Relaxed structures from a DFT study of Ru(cyclo[CCHCHCHCH])(C2H5)(CO)2 adsorbed on Ru(10-15)

They can include metastable forms and reference structures, such as a clean host or a free molecule. Learned potentials proposed many of the starting structures, and made any amorphous part.

A slab (C9H9O2Ru101), relaxed in rev-vdW-DF2 with the first 50 atoms held:
121
Lattice="14.2115 0 0 -6.4626 11.9131 0 0 0 25" pbc="T T F"
Ru 7.378 0.919 6
Ru 6.086 3.301 6
Ru 4.793 5.684 6
Ru 3.501 8.067 6
Ru 2.208 10.449 6
Ru 0.273 0.148 6.134
Ru -1.02 2.53 6.134
Ru -2.312 4.913 6.134
Ru -3.605 7.296 6.134
Ru -4.897 9.678 6.134
Ru 4.793 1.058 6.803
Ru 3.501 3.441 6.803
Ru 2.208 5.824 6.803
Ru 0.916 8.206 6.803
Ru -0.377 10.589 6.803
Ru 11.899 0.287 6.937
Ru 10.607 2.67 6.937
Ru 9.314 5.053 6.937
Ru 8.022 7.435 6.937
Ru 6.729 9.818 6.937
Ru 2.208 1.198 7.607
Ru 0.916 3.581 7.607
Ru -0.377 5.963 7.607
Ru -1.669 8.346 7.607
Ru -2.962 10.729 7.607
Ru 9.314 0.427 7.741
Ru 8.022 2.81 7.741
Ru 6.729 5.192 7.741
Ru 5.437 7.575 7.741
Ru 4.144 9.957 7.741
Ru -0.377 1.338 8.411
Ru -1.669 3.72 8.411
Ru -2.962 6.103 8.411
Ru -4.254 8.485 8.411
Ru -5.547 10.868 8.411
Ru 6.729 0.567 8.544
Ru 5.437 2.949 8.544
Ru 4.144 5.332 8.544
Ru 2.852 7.714 8.544
Ru 1.559 10.097 8.544
Ru 11.25 1.477 9.214
Ru 9.957 3.86 9.214
Ru 8.665 6.242 9.214
Ru 7.372 8.625 9.214
Ru 6.08 11.008 9.214
Ru 4.144 0.706 9.348
Ru 2.852 3.089 9.348
Ru 1.559 5.471 9.348
Ru 0.267 7.854 9.348
Ru -1.026 10.237 9.348
Ru 8.675 1.62 10.017
Ru 7.378 4.003 10.018
Ru 6.091 6.386 10.01
Ru 4.79 8.77 10.007
Ru 3.499 11.154 10.013
Ru 1.562 0.845 10.106
Ru 0.279 3.228 10.134
Ru -1.012 5.618 10.124
Ru -2.304 7.997 10.126
Ru -3.6 10.376 10.124
Ru 6.07 1.751 10.781
Ru 4.786 4.144 10.807
Ru 3.496 6.527 10.8
Ru 2.2 8.907 10.799
Ru 0.905 11.294 10.804
Ru 13.17 0.981 10.933
Ru 11.874 3.363 10.932
Ru 10.587 5.738 10.932
Ru 9.29 8.122 10.935
Ru 8.001 10.498 10.91
Ru 3.498 1.899 11.622
Ru 2.19 4.286 11.633
Ru -1.69 11.408 11.619
Ru 9.284 3.497 11.744
Ru 8 5.876 11.738
Ru 0.896 6.649 11.652
Ru 6.692 8.255 11.733
Ru -0.402 9.039 11.652
Ru 5.408 10.64 11.732
Ru 10.587 1.117 11.754
Ru -0.436 4.422 12.332
Ru -1.715 6.788 12.331
Ru -2.989 9.134 12.323
Ru -4.301 11.582 12.348
Ru 0.879 2.053 12.437
Ru 7.979 1.24 12.476
Ru 6.673 3.648 12.483
Ru 5.401 6.036 12.47
Ru 4.089 8.393 12.478
Ru 2.778 10.777 12.48
Ru 12.529 2.222 13.085
Ru 11.285 4.586 13.087
Ru 10.012 6.938 13.081
Ru 8.73 9.345 13.125
Ru 7.354 11.691 13.1
Ru 2.908 6.202 13.235
Ru 1.604 8.58 13.234
Ru 5.443 1.441 13.287
Ru 4.173 3.815 13.264
Ru 0.315 10.961 13.257
Ru 2.971 1.379 14.185
C 1.437 2.755 14.324
C -4.73 11.705 14.674
C 4.627 0.3 14.753
C -4.451 10.267 14.896
O 0.958 3.517 15.099
H -3.444 9.892 15.084
C -6.143 11.888 15.084
C 8.545 9.599 15.292
C 7.5 10.592 15.325
H -0.065 0.9 15.519
O -1.457 11.355 15.493
H 6.492 10.404 15.695
H 8.473 8.623 15.774
H 3.588 3.898 15.928
C 3.025 1.814 16.329
H 4.959 2.836 16.353
C 3.897 3.039 16.558
H 1.996 1.989 16.663
H 3.419 0.936 16.857
H 3.817 3.388 17.605

A slab (C9H9O2Ru101), relaxed in rev-vdW-DF2 with the first 50 atoms held:
121
Lattice="14.2115 0 0 -6.4626 11.9131 0 0 0 25" pbc="T T F"
Ru 7.378 0.919 6
Ru 6.086 3.301 6
Ru 4.793 5.684 6
Ru 3.501 8.067 6
Ru 2.208 10.449 6
Ru 0.273 0.148 6.134
Ru -1.02 2.53 6.134
Ru -2.312 4.913 6.134
Ru -3.605 7.296 6.134
Ru -4.897 9.678 6.134
Ru 4.793 1.058 6.803
Ru 3.501 3.441 6.803
Ru 2.208 5.824 6.803
Ru 0.916 8.206 6.803
Ru -0.377 10.589 6.803
Ru 11.899 0.287 6.937
Ru 10.607 2.67 6.937
Ru 9.314 5.053 6.937
Ru 8.022 7.435 6.937
Ru 6.729 9.818 6.937
Ru 2.208 1.198 7.607
Ru 0.916 3.581 7.607
Ru -0.377 5.963 7.607
Ru -1.669 8.346 7.607
Ru -2.962 10.729 7.607
Ru 9.314 0.427 7.741
Ru 8.022 2.81 7.741
Ru 6.729 5.192 7.741
Ru 5.437 7.575 7.741
Ru 4.144 9.957 7.741
Ru -0.377 1.338 8.411
Ru -1.669 3.72 8.411
Ru -2.962 6.103 8.411
Ru -4.254 8.485 8.411
Ru -5.547 10.868 8.411
Ru 6.729 0.567 8.544
Ru 5.437 2.949 8.544
Ru 4.144 5.332 8.544
Ru 2.852 7.714 8.544
Ru 1.559 10.097 8.544
Ru 11.25 1.477 9.214
Ru 9.957 3.86 9.214
Ru 8.665 6.242 9.214
Ru 7.372 8.625 9.214
Ru 6.08 11.008 9.214
Ru 4.144 0.706 9.348
Ru 2.852 3.089 9.348
Ru 1.559 5.471 9.348
Ru 0.267 7.854 9.348
Ru -1.026 10.237 9.348
Ru 8.67 1.621 10.017
Ru 7.372 4 10.032
Ru 6.083 6.387 10.007
Ru 4.79 8.77 10.006
Ru 3.499 11.154 10.006
Ru 1.563 0.848 10.123
Ru 0.274 3.223 10.113
Ru -1.012 5.608 10.108
Ru -2.308 7.998 10.115
Ru -3.603 10.389 10.109
Ru 6.081 1.768 10.805
Ru 4.794 4.129 10.771
Ru 3.485 6.523 10.797
Ru 2.209 8.908 10.795
Ru 0.908 11.265 10.791
Ru 10.591 5.728 10.946
Ru 9.302 8.145 10.936
Ru 13.177 0.989 10.954
Ru 11.88 3.374 10.954
Ru 8.006 10.502 10.955
Ru 3.473 1.873 11.627
Ru 2.167 4.275 11.634
Ru 0.893 6.649 11.645
Ru -0.404 9.039 11.646
Ru -1.698 11.428 11.65
Ru 10.612 1.114 11.706
Ru 7.987 5.939 11.739
Ru 6.702 8.279 11.706
Ru 5.41 10.645 11.742
Ru 9.312 3.488 11.804
Ru 0.874 2.017 12.341
Ru -0.375 4.4 12.33
Ru -1.647 6.777 12.333
Ru -2.977 9.221 12.323
Ru -4.314 11.526 12.35
Ru 7.965 1.172 12.51
Ru 5.374 6.011 12.48
Ru 4.085 8.413 12.463
Ru 2.811 10.745 12.468
Ru 6.724 3.697 12.661
Ru 12.6 2.21 13.129
Ru 10.082 7.041 13.077
Ru 8.704 9.339 13.136
Ru 7.404 11.736 13.107
Ru 5.427 1.351 13.24
Ru 4.049 3.75 13.237
Ru 11.371 4.646 13.153
Ru 1.596 8.568 13.226
Ru 0.286 10.929 13.236
Ru 2.87 6.221 13.272
C 8.508 2.922 13.761
Ru 8.689 4.912 14.041
O 8.566 1.915 14.5
C 8.652 6.874 14.497
C 6.685 4.857 14.597
C 5.727 5.986 14.626
H 10.81 2.077 14.948
H 6.031 7.002 14.885
C 5.924 3.68 15.015
C 4.42 5.464 15.035
O 8.194 7.87 15.024
H 12.479 2.81 15.195
C 10.836 4.269 15.179
C 4.562 4.056 15.317
H 6.385 2.758 15.385
C 11.382 2.872 15.458
H 3.647 6.087 15.521
H 9.801 4.354 15.661
H 11.419 5.056 15.687
H 3.877 3.469 15.932
H 11.375 2.609 16.533

A slab (C9H9O2Ru101), relaxed in rev-vdW-DF2 with the first 50 atoms held:
121
Lattice="14.2115 0 0 -6.4626 11.9131 0 0 0 25" pbc="T T F"
Ru 7.378 0.919 6
Ru 6.086 3.301 6
Ru 4.793 5.684 6
Ru 3.501 8.067 6
Ru 2.208 10.449 6
Ru 0.273 0.148 6.134
Ru -1.02 2.53 6.134
Ru -2.312 4.913 6.134
Ru -3.605 7.296 6.134
Ru -4.897 9.678 6.134
Ru 4.793 1.058 6.803
Ru 3.501 3.441 6.803
Ru 2.208 5.824 6.803
Ru 0.916 8.206 6.803
Ru -0.377 10.589 6.803
Ru 11.899 0.287 6.937
Ru 10.607 2.67 6.937
Ru 9.314 5.053 6.937
Ru 8.022 7.435 6.937
Ru 6.729 9.818 6.937
Ru 2.208 1.198 7.607
Ru 0.916 3.581 7.607
Ru -0.377 5.963 7.607
Ru -1.669 8.346 7.607
Ru -2.962 10.729 7.607
Ru 9.314 0.427 7.741
Ru 8.022 2.81 7.741
Ru 6.729 5.192 7.741
Ru 5.437 7.575 7.741
Ru 4.144 9.957 7.741
Ru -0.377 1.338 8.411
Ru -1.669 3.72 8.411
Ru -2.962 6.103 8.411
Ru -4.254 8.485 8.411
Ru -5.547 10.868 8.411
Ru 6.729 0.567 8.544
Ru 5.437 2.949 8.544
Ru 4.144 5.332 8.544
Ru 2.852 7.714 8.544
Ru 1.559 10.097 8.544
Ru 11.25 1.477 9.214
Ru 9.957 3.86 9.214
Ru 8.665 6.242 9.214
Ru 7.372 8.625 9.214
Ru 6.08 11.008 9.214
Ru 4.144 0.706 9.348
Ru 2.852 3.089 9.348
Ru 1.559 5.471 9.348
Ru 0.267 7.854 9.348
Ru -1.026 10.237 9.348
Ru 8.671 1.617 10.015
Ru 7.364 4.006 10.008
Ru 6.089 6.385 10.022
Ru 4.786 8.775 10.007
Ru 3.497 11.152 10.011
Ru 1.57 0.838 10.127
Ru 0.285 3.23 10.124
Ru -1.007 5.603 10.116
Ru -2.309 8.002 10.121
Ru -3.602 10.379 10.123
Ru 6.073 1.764 10.792
Ru 4.792 4.133 10.772
Ru 3.484 6.524 10.792
Ru 2.203 8.909 10.795
Ru 0.903 11.279 10.795
Ru 13.17 0.984 10.943
Ru 11.894 3.374 10.929
Ru 10.609 5.745 10.928
Ru 9.295 8.126 10.945
Ru 8 10.498 10.958
Ru 3.456 1.876 11.637
Ru 0.888 6.646 11.648
Ru 9.323 3.497 11.714
Ru 2.181 4.262 11.653
Ru 6.675 8.275 11.714
Ru -0.416 9.037 11.652
Ru 5.413 10.655 11.733
Ru -1.708 11.423 11.654
Ru 10.569 1.122 11.796
Ru 7.985 5.911 11.772
Ru 0.907 2.01 12.336
Ru -0.398 4.384 12.348
Ru -1.63 6.795 12.318
Ru -3.004 9.19 12.345
Ru -4.321 11.51 12.357
Ru 7.956 1.201 12.475
Ru 6.679 3.617 12.543
Ru 5.339 6.027 12.464
Ru 4.086 8.387 12.467
Ru 2.781 10.762 12.476
Ru 12.54 2.189 13.112
Ru 11.279 4.597 13.104
Ru 10.067 6.949 13.073
Ru 8.661 9.286 13.142
Ru 7.399 11.763 13.095
Ru 2.853 6.226 13.232
Ru 1.592 8.579 13.232
Ru 0.302 10.922 13.231
Ru 5.441 1.396 13.302
Ru 4.117 3.816 13.29
C 10.432 2.587 13.439
C 8.281 6.552 14.029
Ru 8.652 4.655 14.066
O 9.685 2.572 14.466
O 7.832 7.592 14.554
C 6.881 3.783 14.683
C 6.655 2.366 15.037
C 5.616 4.462 14.997
H 5.547 5.539 15.168
H 7.468 1.677 15.265
C 5.295 2.194 15.434
C 4.646 3.502 15.427
H 4.893 1.329 15.967
H 3.729 3.726 15.977
H 10.198 5.224 16.103
C 9.11 5.05 16.157
H 8.632 5.993 16.457
H 9.188 2.966 16.818
C 8.781 3.936 17.134
H 7.696 3.823 17.278
H 9.219 4.168 18.121

A slab (C9H9O2Ru101), relaxed in rev-vdW-DF2 with the first 50 atoms held:
121
Lattice="14.2115 0 0 -6.4626 11.9131 0 0 0 25" pbc="T T F"
Ru 7.378 0.919 6
Ru 6.086 3.301 6
Ru 4.793 5.684 6
Ru 3.501 8.067 6
Ru 2.208 10.449 6
Ru 0.273 0.148 6.134
Ru -1.02 2.53 6.134
Ru -2.312 4.913 6.134
Ru -3.605 7.296 6.134
Ru -4.897 9.678 6.134
Ru 4.793 1.058 6.803
Ru 3.501 3.441 6.803
Ru 2.208 5.824 6.803
Ru 0.916 8.206 6.803
Ru -0.377 10.589 6.803
Ru 11.899 0.287 6.937
Ru 10.607 2.67 6.937
Ru 9.314 5.053 6.937
Ru 8.022 7.435 6.937
Ru 6.729 9.818 6.937
Ru 2.208 1.198 7.607
Ru 0.916 3.581 7.607
Ru -0.377 5.963 7.607
Ru -1.669 8.346 7.607
Ru -2.962 10.729 7.607
Ru 9.314 0.427 7.741
Ru 8.022 2.81 7.741
Ru 6.729 5.192 7.741
Ru 5.437 7.575 7.741
Ru 4.144 9.957 7.741
Ru -0.377 1.338 8.411
Ru -1.669 3.72 8.411
Ru -2.962 6.103 8.411
Ru -4.254 8.485 8.411
Ru -5.547 10.868 8.411
Ru 6.729 0.567 8.544
Ru 5.437 2.949 8.544
Ru 4.144 5.332 8.544
Ru 2.852 7.714 8.544
Ru 1.559 10.097 8.544
Ru 11.25 1.477 9.214
Ru 9.957 3.86 9.214
Ru 8.665 6.242 9.214
Ru 7.372 8.625 9.214
Ru 6.08 11.008 9.214
Ru 4.144 0.706 9.348
Ru 2.852 3.089 9.348
Ru 1.559 5.471 9.348
Ru 0.267 7.854 9.348
Ru -1.026 10.237 9.348
Ru 8.671 1.625 10.02
Ru 7.384 4.005 10.017
Ru 6.086 6.385 10.017
Ru 4.786 8.77 10.003
Ru 3.499 11.142 10.004
Ru 1.568 0.85 10.134
Ru 0.279 3.23 10.12
Ru -1.013 5.61 10.12
Ru -2.312 8.004 10.118
Ru -3.601 10.385 10.12
Ru 6.078 1.768 10.781
Ru 4.794 4.133 10.782
Ru 3.483 6.523 10.793
Ru 2.207 8.908 10.79
Ru 0.905 11.28 10.792
Ru 11.89 3.359 10.942
Ru 10.598 5.75 10.932
Ru 9.298 8.133 10.944
Ru 13.169 0.986 10.953
Ru 8.005 10.501 10.953
Ru 3.464 1.879 11.637
Ru 0.891 6.643 11.648
Ru -0.409 9.038 11.649
Ru 10.583 1.084 11.706
Ru 2.188 4.256 11.652
Ru 7.971 5.93 11.742
Ru 6.686 8.276 11.708
Ru 5.417 10.645 11.732
Ru -1.702 11.428 11.655
Ru 9.322 3.447 11.773
Ru -0.39 4.39 12.343
Ru -1.636 6.832 12.327
Ru -3.001 9.194 12.342
Ru 0.843 2.016 12.353
Ru -4.316 11.524 12.353
Ru 7.968 1.192 12.466
Ru 5.35 6.032 12.465
Ru 4.09 8.383 12.467
Ru 2.794 10.771 12.466
Ru 6.693 3.637 12.551
Ru 12.54 2.205 13.137
Ru 11.324 4.617 13.071
Ru 10.037 6.979 13.077
Ru 8.689 9.316 13.139
Ru 7.396 11.722 13.106
Ru 2.862 6.219 13.232
Ru 1.601 8.575 13.227
Ru 0.312 10.915 13.231
Ru 5.446 1.39 13.292
Ru 4.136 3.805 13.291
C 10.067 3.272 14.027
Ru 8.676 4.718 14.045
C 8.329 6.678 14.211
O 10.743 2.369 14.559
C 6.942 3.773 14.677
O 7.938 7.735 14.715
C 6.778 2.35 15.012
C 5.646 4.39 15.007
H 7.623 1.681 15.192
H 5.533 5.459 15.199
C 5.434 2.102 15.424
C 4.724 3.381 15.421
H 5.089 1.223 15.973
H 3.794 3.554 15.968
C 9.176 4.801 16.196
H 10.109 5.382 16.229
H 9.414 3.764 16.468
H 7.818 6.392 16.859
C 8.138 5.379 17.141
H 7.239 4.747 17.2
H 8.557 5.444 18.162
